Relaxed structures from a DFT study of an interstitial O2 molecule in amorphous Ga-Zn oxide (Ga:Zn = 1:1)

They can include metastable forms and reference structures, such as a clean host or a free molecule. Learned potentials proposed many of the starting structures, and made any amorphous part.

A periodic cell (Ga36O92Zn36, charge -2), relaxed in HSE06:
164
Lattice="12.6926 0 0 0 12.6926 0 0 0 12.6926" pbc="T T T"
O 10.995 7.865 0.123
O 4.285 9.368 0.094
Zn 10.603 2.478 0.201
O 5.548 3.036 0.21
O 7.533 12.616 0.327
O 1.957 3.419 0.382
O 11.695 4.843 0.426
Ga 7.357 6.777 0.385
O 4.255 12.578 0.386
O 8.617 2.909 0.68
Zn 7.299 10.647 0.743
Ga 1.152 1.826 0.792
Ga 2.511 9.195 0.755
O 8.873 5.865 0.879
O 9.303 10.437 1.009
Ga 8.108 1.268 1.403
O 12.143 2.237 1.383
O 2.235 10.943 1.407
O 12.015 11.706 1.381
O 3.999 5.39 1.551
O 6.079 7.246 1.604
Ga 5.124 8.791 1.6
O 0.614 8.879 1.655
O 9.757 0.741 1.942
Ga 10.227 11.688 1.949
Ga 3.332 12.368 1.938
Ga 5.751 3.007 2.081
Zn 2.803 4.027 2.065
O 2.116 1.065 2.187
Zn 12.152 4.203 2.236
O 3.4 8.335 2.235
Ga 0.605 10.673 2.196
Zn 8.697 4.469 2.324
O 6.663 4.551 2.342
O 6.123 10.161 2.266
O 6.657 1.505 2.477
Ga 5.38 5.865 2.639
Ga 12.492 7.879 2.97
Zn 10.946 1.834 3.119
O 10.446 3.72 3.073
O 4.272 3.053 3.186
O 1.272 3.871 3.206
O 12.404 6.013 3.231
O 10.782 8.184 3.438
O 4.18 12.141 3.591
Zn 1.605 1.998 3.845
O 10.382 11.355 3.759
Zn 6.029 0.328 3.88
Ga 2.746 7.959 3.898
O 8.735 5.538 4.006
Ga 6.808 10.185 4.028
O 0.726 10.974 3.957
O 7.594 11.865 4.023
Zn 10.449 6.39 4.057
O 7.93 8.794 4.083
O 5.536 6.696 4.22
Ga 1.145 5.396 4.32
O 2.832 6.173 4.341
Zn 9.73 9.492 4.285
O 12.527 1.375 4.354
O 0.954 8.049 4.364
Zn 7.455 6.942 4.516
Zn 12.038 12.105 4.532
O 9.79 1.179 4.701
O 8.733 2.184 4.842
Zn 9.713 3.918 4.943
Ga 4.413 2.783 5.005
O 3.112 9.35 5.009
Ga 3.87 11.005 5.058
Ga 9.018 12.195 5.165
O 5.713 1.551 5.38
Zn 1.166 9.738 5.403
O 5.641 10.579 5.449
O 2.735 2.144 5.503
Zn 4.35 6.227 5.647
O 0.756 4.651 5.899
O 4.568 4.305 6.05
O 10.53 5.873 5.96
O 9.382 10.491 5.951
Ga 12.136 1.693 6.165
O 10.962 3.068 6.344
O 7.666 6.919 6.443
O 2.715 11.605 6.412
O 11.925 12.525 6.421
O 8.41 0.392 6.769
Zn 1.929 3.545 6.847
Zn 2.344 0.779 6.906
Ga 6.731 1.508 6.916
O 12.644 9.625 6.897
Zn 11.939 5.103 6.994
Ga 9.296 6.544 7.09
Zn 9.584 2.004 7.226
O 4.605 7.294 7.236
O 0.794 1.992 7.431
O 7.857 2.916 7.421
Zn 6.027 10.785 7.357
Ga 9.386 9.8 7.627
Ga 12.225 11.282 7.712
Zn 6.437 7.119 7.818
Ga 4.681 4.097 7.87
O 6.136 0.004 7.978
O 0.392 6.586 7.974
O 9.819 8.067 8.037
O 5.363 2.425 8.125
Ga 0.46 8.353 8.153
O 4.497 10.15 8.323
Ga 2.844 11.082 8.331
O 2.956 4.04 8.411
O 7.727 10.3 8.376
O 8.926 5.4 8.52
Ga 3.888 8.402 8.489
O 10.6 10.92 8.53
Zn 8.147 12.22 8.456
O 3.229 0.271 8.616
O 2.169 9.085 8.567
O 10.823 1.432 8.725
Ga 7.52 4.175 8.674
O 5.954 5.155 8.685
O 11.466 4.459 8.826
O 0.967 11.439 8.876
Zn 12.325 2.672 9.041
Ga 4.881 0.943 9.092
Zn 0.213 5.559 9.572
O 7.131 7.648 9.602
Zn 9.125 7.393 9.814
O 12.567 8.808 9.868
Ga 9.951 4.438 9.974
O 8.511 0.325 10.136
O 4.168 7.569 10.089
Ga 2.711 3.609 10.228
Zn 11.06 10.087 10.198
O 0.877 3.627 10.286
O 8.149 3.681 10.308
Zn 5.699 6.436 10.34
Zn 7.358 9.46 10.274
Ga 10.093 1.267 10.377
Ga 1.274 10.101 10.454
Zn 2.298 0.341 10.568
O 3.421 1.975 10.629
O 2.866 11.134 10.583
O 5.67 0.686 10.714
O 9.435 9.258 10.752
O 10.073 6.055 10.878
O 10.582 2.981 10.995
O 3.535 5.04 11.035
Zn 2.652 6.882 10.981
O 0.828 6.263 11.26
Ga 7.163 12.52 11.259
O 6.525 10.769 11.415
O 12.446 10.779 11.394
Zn 12.639 7.954 11.774
O 1.773 8.73 11.813
Zn 4.474 11.015 11.788
O 10.71 0.51 11.922
O 1.024 0.668 12.044
O 6.441 5.603 11.952
Zn 7.407 3.778 12.084
Zn 0.623 4.477 12.119
Zn 4.613 1.524 12.152
Ga 12.229 12.317 12.297
Zn 4.641 4.791 12.543
O 7.789 8.471 12.62
Ga 9.547 8.996 12.593
Ga 10.456 6.074 12.674
